Relaxed structures from a DFT study of one Cd atom on free-standing monolayer h-BN with a four-atom hole (one N and its three neighbours) whose 6 rim atoms each carry one H

They can include metastable forms and reference structures, such as a clean host or a free molecule. Learned potentials proposed many of the starting structures, and made any amorphous part.

A slab (B33CdH6N35), relaxed in r2SCAN+rVV10:
75
Lattice="14.9964 0 0 -7.4982 12.9873 0 0 0 14" pbc="T T F"
H 1.27 1.402 5.064
N 1.259 2.333 5.445
H 13.711 1.293 5.46
N -1.262 2.272 5.7
B -0.004 2.963 5.705
B 2.513 2.921 5.847
N 3.743 2.164 6.022
B 12.502 2.89 6.116
N 2.509 4.344 6.097
N 0.003 4.359 6.057
B 1.258 5.065 6.144
B 3.76 0.719 6.177
B 6.259 0.716 6.235
N 6.253 2.16 6.24
B 4.999 2.881 6.168
B -1.247 5.057 6.223
H 7.957 11.273 6.206
N -2.486 12.981 6.211
B 7.506 2.878 6.328
N -2.493 4.329 6.258
N 5.005 4.325 6.254
B 3.757 5.051 6.255
N -1.244 6.491 6.346
N 1.256 6.495 6.302
B 0.005 7.212 6.346
N -1.238 10.815 6.344
B -2.483 11.537 6.311
B 0.008 11.538 6.348
N -4.936 12.941 6.334
N 0.01 12.981 6.3
B 8.757 0.713 6.369
N 11.28 2.144 6.366
N 8.76 2.156 6.366
B 10.019 2.871 6.374
N 7.505 4.321 6.385
N 10.008 4.317 6.391
B 6.254 5.043 6.388
B 8.755 5.042 6.437
B 11.256 5.042 6.387
N 3.754 6.487 6.392
B -2.493 7.206 6.42
B 2.504 7.209 6.391
N -2.49 8.646 6.424
N 0.004 8.652 6.389
B -3.738 9.363 6.445
B -1.244 9.373 6.386
B 1.252 9.372 6.429
N -6.181 10.781 6.384
N -3.718 10.8 6.373
N 1.251 10.814 6.423
B -4.962 11.517 6.364
H 1.706 0.448 6.521
N -3.742 6.483 6.464
N 6.252 6.483 6.522
N 8.751 6.485 6.526
B 4.999 7.202 6.523
B 10.005 7.203 6.527
N -4.989 8.643 6.544
N 2.497 8.646 6.477
B 2.494 11.534 6.531
N 2.501 12.978 6.488
B 11.248 0.711 6.611
B 7.5 7.211 6.6
B 3.739 9.361 6.621
B 8.752 9.364 6.566
N 4.988 8.636 6.671
N 7.494 8.658 6.733
N 3.723 10.8 6.688
B 6.224 9.348 6.903
B 4.934 11.508 7.014
N 4.909 12.942 7.001
H 13.24 0.462 7.257
N 6.113 10.734 7.275
H 6.921 11.196 7.658
Cd 0.451 2.091 8.936

A slab (B33CdH6N35), relaxed in r2SCAN+rVV10:
75
Lattice="14.9964 0 0 -7.4982 12.9873 0 0 0 14" pbc="T T F"
H 1.265 1.359 5.077
H 13.706 1.262 5.446
N 1.253 2.298 5.439
N -1.268 2.243 5.678
B -0.01 2.934 5.682
B 2.506 2.893 5.832
N 3.736 2.138 6.016
N -0.003 4.334 6.017
B 4.992 2.857 6.148
B 12.495 2.864 6.086
N 2.503 4.319 6.062
B 1.251 5.04 6.1
B 3.754 0.696 6.181
B 6.253 0.692 6.211
N 6.246 2.136 6.217
N 4.999 4.301 6.225
N 12.496 4.304 6.219
B -1.254 5.033 6.178
B 3.751 5.027 6.218
N 1.249 6.471 6.246
H 7.952 11.255 6.238
N -2.493 12.957 6.199
B 8.75 0.689 6.332
N 8.754 2.132 6.334
N 11.273 2.119 6.336
B 10.012 2.847 6.343
B 7.5 2.854 6.3
N -1.251 6.467 6.294
N 3.747 6.463 6.344
B -0.002 7.188 6.29
B 2.497 7.185 6.336
N -0.002 8.628 6.331
B -1.25 9.348 6.34
N -1.244 10.791 6.306
B -2.489 11.513 6.293
B 0.001 11.514 6.304
N 0.003 12.957 6.264
N 7.498 4.297 6.356
N 10.001 4.293 6.359
B 6.248 5.019 6.357
B 8.749 5.018 6.408
B 11.249 5.018 6.351
N 11.248 6.459 6.427
B -2.5 7.182 6.377
N -2.496 8.621 6.386
N 2.491 8.622 6.418
B -3.744 9.339 6.426
B 1.245 9.348 6.371
N -6.186 10.76 6.408
N -3.724 10.777 6.368
N 1.245 10.79 6.369
B -4.966 11.495 6.381
N -4.94 12.92 6.361
N 2.494 12.953 6.447
N 6.245 6.459 6.49
N 8.744 6.461 6.5
B 4.993 7.178 6.482
B 9.999 7.178 6.501
N 10.001 8.619 6.529
B 2.487 11.509 6.483
H 1.705 0.427 6.558
B 11.24 0.686 6.579
B 7.493 7.187 6.576
N 4.981 8.612 6.631
B 3.732 9.336 6.571
B 8.746 9.34 6.565
N 3.716 10.775 6.642
N 7.487 8.633 6.72
B 6.215 9.322 6.88
B 4.923 11.482 6.985
N 4.898 12.916 6.976
H 13.227 0.436 7.242
N 6.097 10.706 7.26
H 6.898 11.164 7.664
Cd 0.407 2.085 8.923

A slab (B33CdH6N35), relaxed in r2SCAN+rVV10:
75
Lattice="14.9964 0 0 -7.4982 12.9873 0 0 0 14" pbc="T T F"
B -0.001 7.219 5.236
N 0 8.658 5.19
B -1.246 9.379 5.231
B 1.247 9.377 5.223
N 1.244 10.821 5.246
N 7.503 0.002 5.339
N -1.255 6.508 5.281
N 1.25 6.499 5.268
N 3.747 6.488 5.348
N 11.243 6.498 5.347
B -2.504 7.219 5.286
B 2.498 7.21 5.283
N 2.49 8.647 5.265
N -2.495 8.655 5.262
N -1.235 10.821 5.273
B 0.005 11.547 5.275
H 13.309 0.369 5.415
B 6.259 0.724 5.41
B 8.748 0.724 5.409
N 8.752 2.167 5.444
B 7.5 2.888 5.443
N 7.498 4.33 5.449
B 3.749 5.05 5.431
B 6.247 5.049 5.447
B -1.26 5.08 5.421
B 1.253 5.069 5.402
B 8.745 5.053 5.443
B 11.24 5.06 5.409
B 4.994 7.206 5.403
B 9.996 7.216 5.421
B -3.735 9.367 5.39
B 3.729 9.357 5.394
H 8.03 11.345 5.443
B -2.469 11.539 5.416
B 2.481 11.54 5.365
N 2.49 12.985 5.449
B 11.239 0.716 5.548
H 1.16 1.28 5.471
N 6.25 2.166 5.46
B 4.995 2.881 5.515
B 10.003 2.886 5.497
N 2.5 4.339 5.487
N 4.997 4.325 5.46
N 9.995 4.331 5.453
N -2.507 4.351 5.47
N -0.006 4.388 5.497
N 6.248 6.492 5.454
N 8.744 6.498 5.45
B 7.495 7.222 5.501
N 4.984 8.642 5.452
N -4.991 8.653 5.471
N -3.695 10.798 5.486
N 3.702 10.79 5.453
N -2.477 12.983 5.473
N 3.746 2.156 5.639
N 11.256 2.166 5.611
N 1.215 2.266 5.643
B 2.497 2.897 5.592
N 7.492 8.667 5.616
B 8.758 9.377 5.57
N -6.143 10.803 5.621
N 4.929 12.91 5.585
B 3.793 0.71 5.734
B 12.484 2.929 5.719
B -0.01 2.981 5.738
B 6.216 9.351 5.705
B -4.911 11.505 5.73
B 4.922 11.492 5.691
N -1.247 2.342 6.047
N 6.09 10.742 6.017
N -4.845 12.891 6.056
H 13.779 1.462 6.53
H 6.827 11.211 6.514
H 1.88 0.309 6.552
Cd 7.476 12.97 8.81

A slab (B33CdH6N35), relaxed in r2SCAN+rVV10:
75
Lattice="14.9964 0 0 -7.4982 12.9873 0 0 0 14" pbc="T T F"
Cd 7.488 12.983 5.182
N -1.256 6.508 7.545
N 1.249 6.5 7.532
B -0.002 7.219 7.503
N 2.489 8.647 7.547
N -2.496 8.655 7.531
N -0.001 8.658 7.463
B -1.248 9.379 7.502
B 1.246 9.377 7.505
N -1.236 10.821 7.544
N 1.243 10.82 7.534
N 7.503 0.002 7.616
N 3.746 6.488 7.616
N 11.242 6.498 7.616
B -2.505 7.219 7.554
B 2.497 7.21 7.555
B 0.004 11.547 7.554
H 13.305 0.36 7.731
B 6.258 0.723 7.677
B 8.747 0.723 7.695
H 1.155 1.284 7.721
N 6.249 2.165 7.725
N 8.751 2.166 7.724
B 7.499 2.887 7.715
N 2.5 4.339 7.744
N 4.997 4.325 7.721
N 7.497 4.329 7.718
N 9.995 4.33 7.727
N -2.508 4.35 7.74
B 3.749 5.05 7.693
B 6.247 5.048 7.714
B -1.261 5.08 7.685
B 1.252 5.069 7.661
B 8.745 5.052 7.715
B 11.239 5.059 7.68
N 6.247 6.492 7.727
N 8.743 6.497 7.723
B 4.994 7.206 7.68
B 9.995 7.215 7.693
N 4.983 8.641 7.741
N -4.993 8.652 7.744
B -3.737 9.367 7.659
B 3.728 9.356 7.688
H 8.029 11.344 7.725
B -2.47 11.539 7.682
B 2.48 11.539 7.665
N -2.479 12.983 7.735
N 2.489 12.984 7.749
B 2.497 2.898 7.85
B 4.994 2.881 7.774
B 10.003 2.886 7.779
N -0.007 4.387 7.756
B 7.494 7.221 7.777
N -3.698 10.799 7.753
N 3.701 10.789 7.761
B 11.237 0.715 7.857
N 3.744 2.156 7.894
N 11.255 2.166 7.901
N 1.215 2.267 7.911
N 7.491 8.666 7.898
B 8.757 9.375 7.852
N -6.145 10.801 7.912
N 4.926 12.907 7.92
B 3.791 0.71 7.994
B 12.485 2.93 7.999
B -0.01 2.983 8.006
B 6.215 9.348 8
B -4.912 11.504 8.004
B 4.919 11.488 8.013
N -1.245 2.346 8.329
N 6.088 10.736 8.332
N -4.846 12.892 8.323
H 1.879 0.32 8.81
H 13.779 1.47 8.817
H 6.834 11.198 8.818
